Relaxed structures from a DFT study of an ordered alloy with Sn on 1 of 8 Al sites in AlN (P63mc); wurtzite structure, neutral Al7SnN8 cell of symmetry P3m1, in shear on (10-10) along [-12-10]

They can include metastable forms, forms that only their symmetry keeps from distorting, and reference structures, such as a clean host or a free molecule. Many lattices were held, and may come from another functional.

The crystal with its guest (Al7SnN8), relaxed in r2SCAN with the lattice free:
{"group": "P3m1", "cell": {"a": 6.326, "c": 5.141}, "sites": [["Al", "1b", "1/3", "2/3", 0.5065], ["Al", "3d", 0.0006, 0.5003, 0.0019], ["Al", "3d", 0.343, 0.1715, 0.4998], ["N", "1a", 0, 0, 0.5528], ["N", "1b", "1/3", "2/3", 0.1275], ["N", "3d", 0.0019, 0.501, 0.6292], ["N", "3d", 0.3664, 0.1832, 0.1337], ["Sn", "1a", 0, 0, 0.0033]]}

The crystal with its guest (7 Al, 8 N and 1 Sn atoms), relaxed in r2SCAN with its shear strain held at 1.4% and its other strains free:
16
Lattice="-0.052 5.1391 0 -3.077 0.0269 5.4884 3.2304 0.0269 5.4884" pbc="T T T"
Al -0.05 2.611 1.856
N -0.114 4.52 1.882
Al 0.051 0.018 3.655
N 0.029 1.938 3.659
N -1.586 4.449 4.365
Al -1.561 2.579 4.522
Al 1.596 2.56 4.583
N 1.574 4.505 4.583
N 1.647 1.949 6.404
N -1.524 2.31 6.41
Sn -1.458 5.168 6.361
Al 1.618 5.169 6.405
Al 0.111 2.589 7.359
N 0.233 4.457 7.446
N 0.081 1.927 9.164
Al 0.06 5.156 9.158

The crystal with its guest (7 Al, 8 N and 1 Sn atoms), relaxed in r2SCAN with its shear strain held at 3.5% and its other strains free:
16
Lattice="-0.0661 5.1357 0 -2.958 0.0313 5.4932 3.3415 0.0313 5.4932" pbc="T T T"
Al -0.019 2.616 1.855
N -0.076 4.532 1.873
Al 0.126 0.023 3.657
N 0.103 1.945 3.657
N -1.524 4.447 4.366
Al -1.48 2.58 4.525
Al 1.673 2.562 4.589
N 1.639 4.504 4.592
Sn -1.239 0.04 6.355
N 1.782 1.957 6.411
N -1.384 2.302 6.413
Al 1.741 5.172 6.413
Al 0.254 2.589 7.371
N 0.374 4.452 7.467
N 0.268 1.928 9.175
Al 0.233 5.156 9.171

The crystal with its guest (7 Al, 8 N and 1 Sn atoms), relaxed in r2SCAN with its shear strain held at 2.45% and its other strains free:
16
Lattice="-0.0607 5.1376 0 -3.0176 0.0278 5.4905 3.286 0.0278 5.4905" pbc="T T T"
Al -0.035 2.614 1.855
N -0.095 4.527 1.876
Al 0.088 0.02 3.656
N 0.065 1.941 3.657
N -1.556 4.447 4.366
Al -1.522 2.579 4.523
Al 1.634 2.56 4.586
N 1.604 4.503 4.587
Sn -1.321 0.033 6.358
N 1.714 1.952 6.408
N -1.456 2.305 6.411
Al 1.678 5.169 6.408
Al 0.181 2.586 7.365
N 0.303 4.451 7.457
N 0.173 1.924 9.169
Al 0.145 5.153 9.164

The crystal with its guest (7 Al, 8 N and 1 Sn atoms), relaxed in r2SCAN with its shear strain held at 7% and its other strains free:
16
Lattice="-0.0805 5.1273 0 -2.7571 0.0379 5.5104 3.5241 0.0379 5.5104" pbc="T T T"
Al 0.039 2.617 1.86
N -0.02 4.537 1.871
Al 0.253 0.028 3.664
N 0.234 1.95 3.66
N -1.406 4.444 4.38
Al -1.336 2.581 4.54
Al 1.81 2.563 4.609
N 1.756 4.501 4.616
Sn -0.979 0.049 6.358
Al 2.034 0.044 6.435
N 2.013 1.965 6.431
N -1.142 2.294 6.426
Al 0.501 2.592 7.401
N 0.61 4.451 7.507
N 0.59 1.934 9.204
Al 0.535 5.157 9.205

The crystal with its guest (7 Al, 8 N and 1 Sn atoms), relaxed in r2SCAN with its shear strain held at 10.5% and its other strains free:
16
Lattice="-0.0905 5.1148 0 -2.5528 0.0475 5.5362 3.7033 0.0475 5.5362" pbc="T T T"
Al 0.099 2.613 1.868
N 0.034 4.534 1.88
Al 0.38 0.032 3.676
N 0.368 1.953 3.666
N -1.281 4.442 4.406
Al -1.185 2.581 4.562
Al 1.948 2.565 4.637
N 1.879 4.497 4.651
Sn -0.727 0.057 6.372
N -0.893 2.292 6.445
N 2.243 1.974 6.457
Al 2.17 5.168 6.467
Al 0.75 2.6 7.443
N 0.845 4.456 7.556
N 0.915 1.948 9.243
Al 0.844 5.162 9.25

The crystal with its guest (7 Al, 8 N and 1 Sn atoms), relaxed in r2SCAN with its shear strain held at 14% and its other strains free:
16
Lattice="-0.0975 5.0999 0 -2.3437 0.059 5.5699 3.8777 0.059 5.5699" pbc="T T T"
Al 0.16 2.607 1.88
N 0.086 4.528 1.898
N 0.505 1.956 3.674
Al 0.409 5.136 3.691
N -1.15 4.439 4.445
Al -1.03 2.582 4.593
Al 2.086 2.566 4.672
N 2.003 4.493 4.695
Sn -0.575 5.165 6.396
N 2.474 1.983 6.489
N -0.64 2.296 6.469
Al 2.389 5.164 6.507
Al 1.001 2.611 7.495
N 1.08 4.465 7.616
N 1.242 1.965 9.292
Al 1.156 5.167 9.307

The crystal with its guest (7 Al, 8 N and 1 Sn atoms), relaxed in r2SCAN with its shear strain held at 17.5% and its other strains free:
16
Lattice="-0.1026 5.0826 0 -2.132 0.0668 5.6055 4.0495 0.0668 5.6055" pbc="T T T"
Al 0.224 2.596 1.894
N 0.136 4.514 1.921
N 0.642 1.955 3.683
Al 0.531 5.121 3.706
N -1.014 4.436 4.49
Al -0.874 2.58 4.625
Al 2.224 2.563 4.71
N 2.128 4.485 4.742
Sn -0.333 5.148 6.424
N 2.707 1.988 6.521
N -0.383 2.298 6.492
Al 2.611 5.153 6.55
Al 1.253 2.614 7.549
N 1.315 4.468 7.677
N 1.571 1.976 9.34
Al 1.472 5.164 9.364

The crystal with its guest (7 Al, 8 N and 1 Sn atoms), relaxed in r2SCAN with its shear strain held at 21% and its other strains free:
16
Lattice="-0.1051 5.0616 0 -1.9174 0.0748 5.6421 4.2184 0.0748 5.6421" pbc="T T T"
Al 0.289 2.583 1.908
N 0.188 4.498 1.946
N 0.78 1.953 3.689
Al 0.654 5.101 3.718
N -0.875 4.43 4.541
Al -0.717 2.575 4.661
Al 2.359 2.557 4.749
N 2.253 4.474 4.791
N -0.12 2.304 6.514
Sn -0.086 5.127 6.452
N 2.94 1.992 6.551
Al 2.837 5.137 6.593
Al 1.507 2.614 7.606
N 1.552 4.468 7.74
N 1.902 1.987 9.39
Al 1.789 5.157 9.423

The crystal with its guest (7 Al, 8 N and 1 Sn atoms), relaxed in r2SCAN with its shear strain held at 28% and its other strains free:
16
Lattice="-0.0799 5.0137 0 -1.4793 0.0772 5.7018 4.5474 0.0772 5.7018" pbc="T T T"
Al 0.466 2.544 1.93
N 0.335 4.446 2.006
N 1.033 1.935 3.688
Al 0.897 5.043 3.733
Al -0.426 2.548 4.725
N -0.595 4.41 4.66
Al 2.584 2.523 4.833
N 2.496 4.44 4.869
N 0.472 2.332 6.522
Sn 0.472 5.038 6.5
N 3.456 1.979 6.589
Al 3.36 5.079 6.654
Al 2.058 2.594 7.707
N 2.085 4.45 7.835
N 2.536 1.987 9.467
Al 2.434 5.117 9.51

The crystal with its guest (7 Al, 8 N and 1 Sn atoms), relaxed in r2SCAN with its shear strain held at 26.25% and its other strains free:
16
Lattice="-0.0962 5.0261 0 -1.5901 0.0785 5.6921 4.4664 0.0785 5.6921" pbc="T T T"
Al 0.4 2.556 1.928
N 0.28 4.464 1.988
N 0.985 1.942 3.691
Al 0.844 5.06 3.73
N -0.657 4.414 4.623
Al -0.485 2.557 4.709
Al 2.549 2.536 4.813
N 2.443 4.448 4.861
N 0.294 2.316 6.531
Sn 0.307 5.073 6.489
N 3.304 1.985 6.59
Al 3.199 5.098 6.651
Al 1.898 2.6 7.689
N 1.924 4.456 7.826
N 2.392 1.989 9.454
Al 2.274 5.129 9.499

The crystal with its guest (7 Al, 8 N and 1 Sn atoms), relaxed in r2SCAN with its shear strain held at 24.5% and its other strains free:
16
Lattice="-0.102 5.0382 0 -1.6997 0.0794 5.6771 4.3842 0.0794 5.6771" pbc="T T T"
Al 0.362 2.566 1.922
N 0.247 4.477 1.974
N 0.917 1.948 3.692
Al 0.778 5.075 3.727
N -0.732 4.421 4.596
Al -0.562 2.565 4.694
Al 2.487 2.545 4.793
N 2.378 4.459 4.84
N 0.153 2.313 6.528
Sn 0.172 5.095 6.479
N 3.181 1.99 6.579
Al 3.074 5.114 6.634
Al 1.766 2.608 7.663
N 1.796 4.463 7.8
N 2.228 1.992 9.435
Al 2.11 5.142 9.477

The crystal with its guest (Al7SnN8), relaxed in PBEsol with the lattice free:
{"group": "P3m1", "cell": {"a": 6.338, "c": 5.147}, "sites": [["Al", "1a", 0, 0, 0.5063], ["Al", "3d", 0.0101, 0.505, 0.5002], ["Al", "3d", 0.166, 0.3321, 0.0018], ["N", "1a", 0, 0, 0.1277], ["N", "1c", "2/3", "1/3", 0.5572], ["N", "3d", 0.032, 0.516, 0.1331], ["N", "3d", 0.1655, 0.3311, 0.629], ["Sn", "1c", "2/3", "1/3", 0.0008]]}

The crystal with its guest (7 Al, 8 N and 1 Sn atoms), relaxed in PBEsol with its shear strain held at 1.4% and its other strains free:
16
Lattice="-0.0447 5.1455 0 -3.0847 0.0225 5.4972 3.2384 0.0225 5.4972" pbc="T T T"
Al -0.048 2.607 1.86
N -0.111 4.519 1.887
Al 0.054 0.015 3.662
N 0.035 1.937 3.666
N -1.581 4.457 4.38
Al -1.559 2.578 4.528
Al 1.605 2.56 4.59
N 1.585 4.506 4.59
Sn -1.418 0.03 6.377
N 1.654 1.946 6.411
N -1.521 2.294 6.42
Al 1.631 5.17 6.412
Al 0.117 2.586 7.371
N 0.234 4.463 7.45
N 0.084 1.926 9.18
Al 0.067 5.158 9.173

The crystal with its guest (7 Al, 8 N and 1 Sn atoms), relaxed in PBEsol with its shear strain held at 3.5% and its other strains free:
16
Lattice="-0.0609 5.1423 0 -2.9653 0.0263 5.5027 3.3495 0.0263 5.5027" pbc="T T T"
Al -0.019 2.614 1.859
N -0.076 4.532 1.877
Al 0.13 0.02 3.663
N 0.108 1.943 3.664
N -1.519 4.455 4.381
Al -1.48 2.579 4.532
Al 1.68 2.561 4.597
N 1.646 4.506 4.599
Sn -1.249 0.037 6.372
N 1.789 1.952 6.419
N -1.383 2.289 6.423
Al 1.752 5.172 6.42
Al 0.259 2.584 7.383
N 0.376 4.455 7.473
N 0.271 1.926 9.192
Al 0.239 5.158 9.188

The crystal with its guest (7 Al, 8 N and 1 Sn atoms), relaxed in PBEsol with its shear strain held at 2.45% and its other strains free:
16
Lattice="-0.0539 5.144 0 -3.0253 0.024 5.4991 3.2942 0.024 5.4991" pbc="T T T"
Al -0.034 2.611 1.859
N -0.093 4.527 1.881
Al 0.092 0.018 3.662
N 0.07 1.941 3.664
N -1.551 4.456 4.38
Al -1.521 2.578 4.529
Al 1.641 2.56 4.592
N 1.614 4.506 4.594
Sn -1.331 0.033 6.374
N 1.721 1.948 6.415
N -1.454 2.291 6.42
Al 1.69 5.171 6.415
Al 0.187 2.583 7.376
N 0.306 4.457 7.462
N 0.176 1.925 9.184
Al 0.151 5.157 9.18

The crystal with its guest (7 Al, 8 N and 1 Sn atoms), relaxed in PBEsol with its shear strain held at 7% and its other strains free:
16
Lattice="-0.0752 5.1336 0 -2.7631 0.0364 5.5211 3.5315 0.0364 5.5211" pbc="T T T"
Al 0.039 2.616 1.864
N -0.018 4.54 1.876
Al 0.258 0.026 3.67
N 0.239 1.95 3.667
N -1.401 4.453 4.394
Al -1.335 2.581 4.548
Al 1.814 2.565 4.618
N 1.763 4.506 4.626
Sn -0.986 0.05 6.374
Al 2.041 0.042 6.444
N 2.02 1.965 6.441
N -1.139 2.287 6.438
Al 0.505 2.592 7.416
N 0.611 4.459 7.516
N 0.593 1.938 9.223
Al 0.541 5.164 9.224

The crystal with its guest (7 Al, 8 N and 1 Sn atoms), relaxed in PBEsol with its shear strain held at 10.5% and its other strains free:
16
Lattice="-0.0865 5.1207 0 -2.5569 0.0462 5.5487 3.7096 0.0462 5.5487" pbc="T T T"
Al 0.099 2.612 1.873
N 0.035 4.538 1.885
Al 0.386 0.03 3.682
N 0.374 1.954 3.674
N -1.276 4.45 4.421
Al -1.185 2.581 4.572
Al 1.95 2.567 4.649
N 1.882 4.503 4.663
Sn -0.731 0.057 6.388
N 2.251 1.974 6.469
N -0.889 2.287 6.458
Al 2.182 5.173 6.478
Al 0.753 2.599 7.46
N 0.846 4.464 7.569
N 0.918 1.951 9.266
Al 0.849 5.168 9.272

The crystal with its guest (7 Al, 8 N and 1 Sn atoms), relaxed in PBEsol with its shear strain held at 14% and its other strains free:
16
Lattice="-0.0939 5.1043 0 -2.347 0.0577 5.5822 3.8839 0.0577 5.5822" pbc="T T T"
Al 0.161 2.605 1.886
N 0.087 4.53 1.903
N 0.512 1.957 3.682
Al 0.42 5.139 3.696
N -1.145 4.446 4.458
Al -1.031 2.581 4.604
Al 2.087 2.567 4.685
N 2.003 4.498 4.708
Sn -0.574 5.169 6.41
N 2.483 1.985 6.501
N -0.634 2.291 6.482
Al 2.401 5.167 6.519
Al 1.004 2.608 7.512
N 1.079 4.471 7.628
N 1.247 1.968 9.314
Al 1.161 5.171 9.328

The crystal with its guest (7 Al, 8 N and 1 Sn atoms), relaxed in PBEsol with its shear strain held at 17.5% and its other strains free:
16
Lattice="-0.1002 5.0846 0 -2.1334 0.0674 5.6195 4.0545 0.0674 5.6195" pbc="T T T"
Al 0.224 2.594 1.899
N 0.137 4.517 1.925
N 0.649 1.957 3.69
Al 0.541 5.121 3.71
N -1.011 4.442 4.505
Al -0.875 2.578 4.639
Al 2.222 2.563 4.725
N 2.125 4.49 4.758
Sn -0.328 5.152 6.438
N 2.715 1.991 6.535
N -0.375 2.294 6.506
Al 2.621 5.155 6.563
Al 1.255 2.612 7.57
N 1.314 4.474 7.694
N 1.576 1.981 9.366
Al 1.475 5.168 9.389

The crystal with its guest (7 Al, 8 N and 1 Sn atoms), relaxed in PBEsol with its shear strain held at 21% and its other strains free:
16
Lattice="-0.103 5.0619 0 -1.9165 0.074 5.6578 4.2219 0.074 5.6578" pbc="T T T"
Al 0.289 2.578 1.914
N 0.188 4.498 1.953
N 0.788 1.954 3.697
Al 0.665 5.098 3.724
N -0.87 4.435 4.56
Al -0.717 2.571 4.675
Al 2.355 2.555 4.767
N 2.248 4.478 4.81
N -0.111 2.297 6.528
Sn -0.08 5.126 6.469
N 2.949 1.993 6.566
Al 2.847 5.135 6.607
Al 1.508 2.609 7.629
N 1.549 4.472 7.759
N 1.907 1.99 9.416
Al 1.794 5.158 9.45

The crystal with its guest (7 Al, 8 N and 1 Sn atoms), relaxed in PBEsol with its shear strain held at 28% and its other strains free:
16
Lattice="0.0599 4.9908 0 -1.4945 0.0616 5.7029 4.5683 0.0616 5.7029" pbc="T T T"
Al 0.967 2.494 1.975
N 0.891 4.356 2.106
N 0.514 1.905 3.755
Al 0.58 4.993 3.811
Al 2.007 2.525 4.746
N 2.182 4.407 4.656
Al -1.056 2.502 4.809
N -0.981 4.416 4.877
N 4.125 1.954 6.55
N 1.091 2.274 6.558
Sn 1.085 4.993 6.565
Al 4.2 5.023 6.589
Al 2.601 2.58 7.662
N 2.749 4.481 7.729
N 2.082 1.982 9.41
Al 2.213 5.079 9.448

The crystal with its guest (7 Al, 8 N and 1 Sn atoms), relaxed in PBEsol with its shear strain held at 26.25% and its other strains free:
16
Lattice="-0.0936 5.02 0 -1.5871 0.0786 5.7068 4.4688 0.0786 5.7068" pbc="T T T"
Al 0.401 2.547 1.935
N 0.28 4.46 1.998
N 0.993 1.943 3.699
Al 0.859 5.048 3.735
N -0.653 4.416 4.645
Al -0.488 2.549 4.727
Al 2.54 2.531 4.834
N 2.438 4.452 4.878
N 0.308 2.303 6.542
Sn 0.316 5.066 6.504
N 3.316 1.986 6.601
Al 3.213 5.086 6.658
Al 1.899 2.593 7.711
N 1.922 4.458 7.842
N 2.397 1.995 9.478
Al 2.282 5.126 9.521

The crystal with its guest (7 Al, 8 N and 1 Sn atoms), relaxed in PBEsol with its shear strain held at 24.5% and its other strains free:
16
Lattice="-0.0992 5.0347 0 -1.6971 0.0791 5.6928 4.3867 0.0791 5.6928" pbc="T T T"
Al 0.361 2.559 1.929
N 0.247 4.474 1.983
N 0.925 1.948 3.7
Al 0.792 5.067 3.733
N -0.727 4.424 4.618
Al -0.564 2.559 4.711
Al 2.48 2.541 4.812
N 2.373 4.462 4.858
N 0.165 2.303 6.541
Sn 0.18 5.091 6.496
N 3.191 1.991 6.591
Al 3.086 5.106 6.644
Al 1.767 2.602 7.686
N 1.795 4.465 7.819
N 2.234 1.996 9.461
Al 2.117 5.14 9.502

The crystal with its guest (Al7SnN8), relaxed in RPBE with the lattice free:
{"group": "P3m1", "cell": {"a": 6.415, "c": 5.21}, "sites": [["Al", "1b", "1/3", "2/3", 0.5064], ["Al", "3d", 0.0007, 0.5003, 0.0019], ["Al", "3d", 0.3431, 0.1716, 0.4998], ["N", "1a", 0, 0, 0.5561], ["N", "1b", "1/3", "2/3", 0.1274], ["N", "3d", 0.0021, 0.501, 0.629], ["N", "3d", 0.3666, 0.1833, 0.1335], ["Sn", "1a", 0, 0, 0.0019]]}

The crystal with its guest (7 Al, 8 N and 1 Sn atoms), relaxed in RPBE with its shear strain held at 1.4% and its other strains free:
16
Lattice="-0.0344 5.2094 0 -3.1253 0.0111 5.5605 3.2809 0.0111 5.5605" pbc="T T T"
Al -0.042 2.629 1.879
N -0.128 4.553 1.921
N 0.042 1.95 3.708
Al 0.017 5.214 3.704
N -1.588 4.512 4.436
Al -1.569 2.609 4.58
Al 1.636 2.581 4.638
N 1.619 4.555 4.639
N 1.681 1.951 6.481
N -1.532 2.32 6.49
Sn -1.49 5.217 6.468
Al 1.662 5.216 6.487
Al 0.127 2.608 7.45
N 0.251 4.505 7.532
N 0.097 1.937 9.28
Al 0.085 5.208 9.276

The crystal with its guest (7 Al, 8 N and 1 Sn atoms), relaxed in RPBE with its shear strain held at 3.5% and its other strains free:
16
Lattice="-0.0531 5.2064 0 -3.003 0.0213 5.5678 3.3919 0.0213 5.5678" pbc="T T T"
Al -0.012 2.64 1.88
N -0.087 4.575 1.909
Al 0.128 0.015 3.706
N 0.114 1.961 3.708
N -1.529 4.509 4.432
Al -1.49 2.612 4.585
Al 1.71 2.588 4.649
N 1.678 4.56 4.651
N 1.816 1.967 6.493
N -1.394 2.321 6.498
Sn -1.333 5.23 6.457
Al 1.781 5.229 6.498
Al 0.269 2.615 7.467
N 0.391 4.506 7.56
N 0.283 1.945 9.297
Al 0.254 5.216 9.293

The crystal with its guest (7 Al, 8 N and 1 Sn atoms), relaxed in RPBE with its shear strain held at 7% and its other strains free:
16
Lattice="-0.0692 5.1982 0 -2.7982 0.0318 5.5862 3.576 0.0318 5.5862" pbc="T T T"
Al 0.046 2.645 1.885
N -0.026 4.586 1.905
Al 0.255 0.023 3.713
N 0.246 1.969 3.711
N -1.412 4.506 4.443
Al -1.344 2.614 4.601
Al 1.846 2.593 4.67
N 1.795 4.56 4.678
Sn -1.011 0.038 6.457
N 2.047 1.981 6.516
N -1.15 2.318 6.513
Al 1.994 5.233 6.523
Al 0.518 2.623 7.5
N 0.63 4.509 7.605
N 0.606 1.956 9.329
Al 0.557 5.222 9.33

The crystal with its guest (7 Al, 8 N and 1 Sn atoms), relaxed in RPBE with its shear strain held at 10.5% and its other strains free:
16
Lattice="-0.0782 5.1866 0 -2.5899 0.0441 5.6134 3.7565 0.0441 5.6134" pbc="T T T"
Al 0.109 2.644 1.895
N 0.034 4.588 1.914
Al 0.383 0.029 3.725
N 0.382 1.974 3.719
N -1.285 4.503 4.466
Al -1.191 2.616 4.625
Al 1.987 2.598 4.7
N 1.918 4.559 4.715
Sn -0.753 0.05 6.467
N 2.282 1.995 6.545
N -0.897 2.319 6.534
Al 2.214 5.236 6.557
Al 0.772 2.635 7.544
N 0.869 4.518 7.658
N 0.936 1.973 9.371
Al 0.869 5.231 9.378

The crystal with its guest (7 Al, 8 N and 1 Sn atoms), relaxed in RPBE with its shear strain held at 14% and its other strains free:
16
Lattice="-0.0873 5.1715 0 -2.3779 0.0511 5.6474 3.9334 0.0511 5.6474" pbc="T T T"
Al 0.171 2.637 1.906
N 0.086 4.58 1.93
N 0.519 1.975 3.726
Al 0.423 5.203 3.74
N -1.154 4.498 4.505
Al -1.035 2.614 4.655
Al 2.126 2.596 4.735
N 2.04 4.552 4.76
Sn -0.584 5.224 6.493
N 2.514 1.999 6.577
N -0.642 2.317 6.558
Al 2.433 5.228 6.599
Al 1.026 2.637 7.597
N 1.108 4.518 7.72
N 1.267 1.981 9.42
Al 1.183 5.228 9.436

The crystal with its guest (7 Al, 8 N and 1 Sn atoms), relaxed in RPBE with its shear strain held at 17.5% and its other strains free:
16
Lattice="-0.0928 5.1548 0 -2.1628 0.0577 5.684 4.1072 0.0577 5.684" pbc="T T T"
Al 0.236 2.627 1.92
N 0.137 4.568 1.952
N 0.658 1.974 3.735
Al 0.545 5.188 3.754
N -1.016 4.493 4.552
Al -0.876 2.611 4.688
Al 2.266 2.593 4.775
N 2.165 4.543 4.808
Sn -0.336 5.207 6.522
N 2.75 2.002 6.61
N -0.383 2.318 6.581
Al 2.656 5.216 6.643
Al 1.282 2.639 7.653
N 1.348 4.517 7.785
N 1.599 1.989 9.47
Al 1.502 5.223 9.497

The crystal with its guest (7 Al, 8 N and 1 Sn atoms), relaxed in RPBE with its shear strain held at 21% and its other strains free:
16
Lattice="-0.0928 5.1348 0 -1.9452 0.0664 5.721 4.2785 0.0664 5.721" pbc="T T T"
Al 0.304 2.616 1.933
N 0.194 4.553 1.978
N 0.798 1.972 3.741
Al 0.671 5.17 3.767
N -0.874 4.488 4.602
Al -0.715 2.608 4.722
Al 2.403 2.589 4.815
N 2.294 4.533 4.859
Sn -0.082 5.188 6.549
N 2.988 2.006 6.642
N -0.115 2.323 6.604
Al 2.888 5.202 6.689
Al 1.541 2.641 7.711
N 1.59 4.52 7.849
N 1.934 2.001 9.521
Al 1.825 5.218 9.556

The crystal with its guest (7 Al, 8 N and 1 Sn atoms), relaxed in RPBE with its shear strain held at 28% and its other strains free:
16
Lattice="-0.0723 5.0884 0 -1.5013 0.0655 5.7845 4.6123 0.0655 5.7845" pbc="T T T"
Al 0.478 2.579 1.955
N 0.34 4.503 2.036
N 1.057 1.952 3.739
Al 0.919 5.112 3.781
N -0.589 4.464 4.715
Al -0.419 2.58 4.784
Al 2.636 2.556 4.905
N 2.543 4.497 4.944
N 0.475 2.333 6.616
Sn 0.476 5.106 6.593
N 3.503 1.99 6.691
Al 3.408 5.143 6.761
Al 2.092 2.617 7.821
N 2.117 4.498 7.953
N 2.578 1.995 9.607
Al 2.477 5.173 9.651

The crystal with its guest (7 Al, 8 N and 1 Sn atoms), relaxed in RPBE with its shear strain held at 26.25% and its other strains free:
16
Lattice="-0.0846 5.1 0 -1.6135 0.0693 5.7727 4.53 0.0693 5.7727" pbc="T T T"
Al 0.418 2.59 1.952
N 0.29 4.52 2.021
N 1.003 1.961 3.742
Al 0.862 5.13 3.78
N -0.656 4.471 4.683
Al -0.482 2.59 4.771
Al 2.595 2.57 4.881
N 2.486 4.508 4.932
N 0.305 2.327 6.622
Sn 0.318 5.135 6.584
N 3.357 1.999 6.684
Al 3.256 5.163 6.752
Al 1.938 2.628 7.797
N 1.967 4.507 7.939
N 2.428 2.002 9.589
Al 2.315 5.19 9.636

The crystal with its guest (7 Al, 8 N and 1 Sn atoms), relaxed in RPBE with its shear strain held at 24.5% and its other strains free:
16
Lattice="-0.0896 5.1118 0 -1.7244 0.0699 5.757 4.4466 0.0699 5.757" pbc="T T T"
Al 0.378 2.599 1.946
N 0.255 4.532 2.006
N 0.936 1.966 3.743
Al 0.796 5.145 3.777
N -0.73 4.477 4.656
Al -0.559 2.597 4.756
Al 2.532 2.577 4.859
N 2.421 4.518 4.909
N 0.163 2.328 6.618
Sn 0.182 5.156 6.575
N 3.232 2.003 6.671
Al 3.128 5.179 6.733
Al 1.804 2.634 7.769
N 1.838 4.513 7.911
N 2.264 2.004 9.569
Al 2.15 5.202 9.613
